Relaxed structures from a DFT study of CCH2CH2C adsorbed on Ru(0001)

They can include metastable forms and reference structures, such as a clean host or a free molecule. Learned potentials proposed many of the starting structures, and made any amorphous part.

A slab (C4H4Ru64), relaxed in rev-vdW-DF2 with the first 32 atoms held:
72
Lattice="10.8425 0 0 -5.4212 9.3898 0 0 0 22.5" pbc="T T F"
Ru 0 1.565 6
Ru 2.711 1.565 6
Ru 5.421 1.565 6
Ru 8.132 1.565 6
Ru -1.355 3.912 6
Ru 1.355 3.912 6
Ru 4.066 3.912 6
Ru 6.777 3.912 6
Ru -2.711 6.26 6
Ru 0 6.26 6
Ru 2.711 6.26 6
Ru 5.421 6.26 6
Ru -4.066 8.607 6
Ru -1.355 8.607 6
Ru 1.355 8.607 6
Ru 4.066 8.607 6
Ru 1.355 0.783 8.138
Ru 4.066 0.783 8.138
Ru 6.777 0.783 8.138
Ru 9.487 0.783 8.138
Ru 0 3.13 8.138
Ru 2.711 3.13 8.138
Ru 5.421 3.13 8.138
Ru 8.132 3.13 8.138
Ru -1.355 5.477 8.138
Ru 1.355 5.477 8.138
Ru 4.066 5.477 8.138
Ru 6.777 5.477 8.138
Ru -2.711 7.825 8.138
Ru 0 7.825 8.138
Ru 2.711 7.825 8.138
Ru 5.421 7.825 8.138
Ru -1.356 8.615 10.25
Ru 1.373 8.614 10.235
Ru 2.727 1.546 10.282
Ru -0.003 1.558 10.274
Ru 5.417 1.556 10.275
Ru 8.146 1.567 10.264
Ru -1.344 3.904 10.27
Ru 1.352 3.918 10.284
Ru 4.069 3.908 10.272
Ru 6.783 3.908 10.27
Ru 0.012 6.242 10.253
Ru -2.694 6.26 10.284
Ru 2.707 6.255 10.278
Ru 5.43 6.258 10.271
Ru -4.063 8.611 10.271
Ru 4.082 8.606 10.265
Ru 1.328 0.802 12.336
Ru 6.805 0.787 12.322
Ru 9.477 0.769 12.33
Ru 0.004 3.09 12.336
Ru 2.709 3.126 12.337
Ru 5.41 3.102 12.335
Ru 8.131 3.134 12.334
Ru 4.04 5.476 12.334
Ru 6.797 5.484 12.339
Ru 2.729 7.847 12.324
Ru 5.425 7.817 12.335
Ru -1.419 5.42 12.409
Ru 1.382 5.463 12.449
Ru -2.788 7.792 12.411
Ru 0.037 7.846 12.353
Ru 4.071 0.809 12.454
C -0.052 6.296 13.635
C -1.348 8.537 13.638
C -0.418 6.67 15.054
C -1.179 8.049 15.059
H -1.038 5.885 15.521
H -2.153 7.953 15.568
H -0.593 8.794 15.623
H 0.504 6.748 15.656

A slab (C4H4Ru64), relaxed in rev-vdW-DF2 with the first 32 atoms held:
72
Lattice="10.8425 0 0 -5.4212 9.3898 0 0 0 22.5" pbc="T T F"
Ru 0 1.565 6
Ru 2.711 1.565 6
Ru 5.421 1.565 6
Ru 8.132 1.565 6
Ru -1.355 3.912 6
Ru 1.355 3.912 6
Ru 4.066 3.912 6
Ru 6.777 3.912 6
Ru -2.711 6.26 6
Ru 0 6.26 6
Ru 2.711 6.26 6
Ru 5.421 6.26 6
Ru -4.066 8.607 6
Ru -1.355 8.607 6
Ru 1.355 8.607 6
Ru 4.066 8.607 6
Ru 1.355 0.783 8.138
Ru 4.066 0.783 8.138
Ru 6.777 0.783 8.138
Ru 9.487 0.783 8.138
Ru 0 3.13 8.138
Ru 2.711 3.13 8.138
Ru 5.421 3.13 8.138
Ru 8.132 3.13 8.138
Ru -1.355 5.477 8.138
Ru 1.355 5.477 8.138
Ru 4.066 5.477 8.138
Ru 6.777 5.477 8.138
Ru -2.711 7.825 8.138
Ru 0 7.825 8.138
Ru 2.711 7.825 8.138
Ru 5.421 7.825 8.138
Ru -2.704 6.22 10.239
Ru -4.101 8.629 10.203
Ru -1.318 8.622 10.236
Ru 1.362 8.611 10.249
Ru 0.018 1.551 10.284
Ru 2.703 1.555 10.28
Ru 5.441 1.562 10.268
Ru 8.131 1.565 10.279
Ru -1.354 3.906 10.253
Ru 1.356 3.906 10.272
Ru 4.07 3.91 10.269
Ru 6.789 3.897 10.268
Ru -0.008 6.263 10.284
Ru 2.716 6.262 10.271
Ru 5.426 6.27 10.279
Ru 4.089 8.601 10.284
Ru 4.11 0.841 12.327
Ru 6.774 0.769 12.338
Ru 9.462 0.796 12.34
Ru 0.006 3.121 12.334
Ru 2.702 3.112 12.338
Ru 5.416 3.133 12.326
Ru 8.142 3.141 12.339
Ru 6.751 5.409 12.327
Ru 1.37 5.469 12.335
Ru 4.076 5.493 12.336
Ru -2.655 7.792 12.259
Ru 2.72 7.825 12.332
Ru 5.402 7.791 12.441
Ru 1.379 0.815 12.451
Ru -1.364 5.524 12.478
Ru -0.037 7.804 12.467
C -3.911 8.517 13.625
C -1.556 7.18 13.763
C -2.056 7.585 15.129
C -3.516 8.173 15.053
H -4.231 7.422 15.434
H -1.371 8.355 15.528
H -3.608 9.055 15.712
H -2.022 6.741 15.839
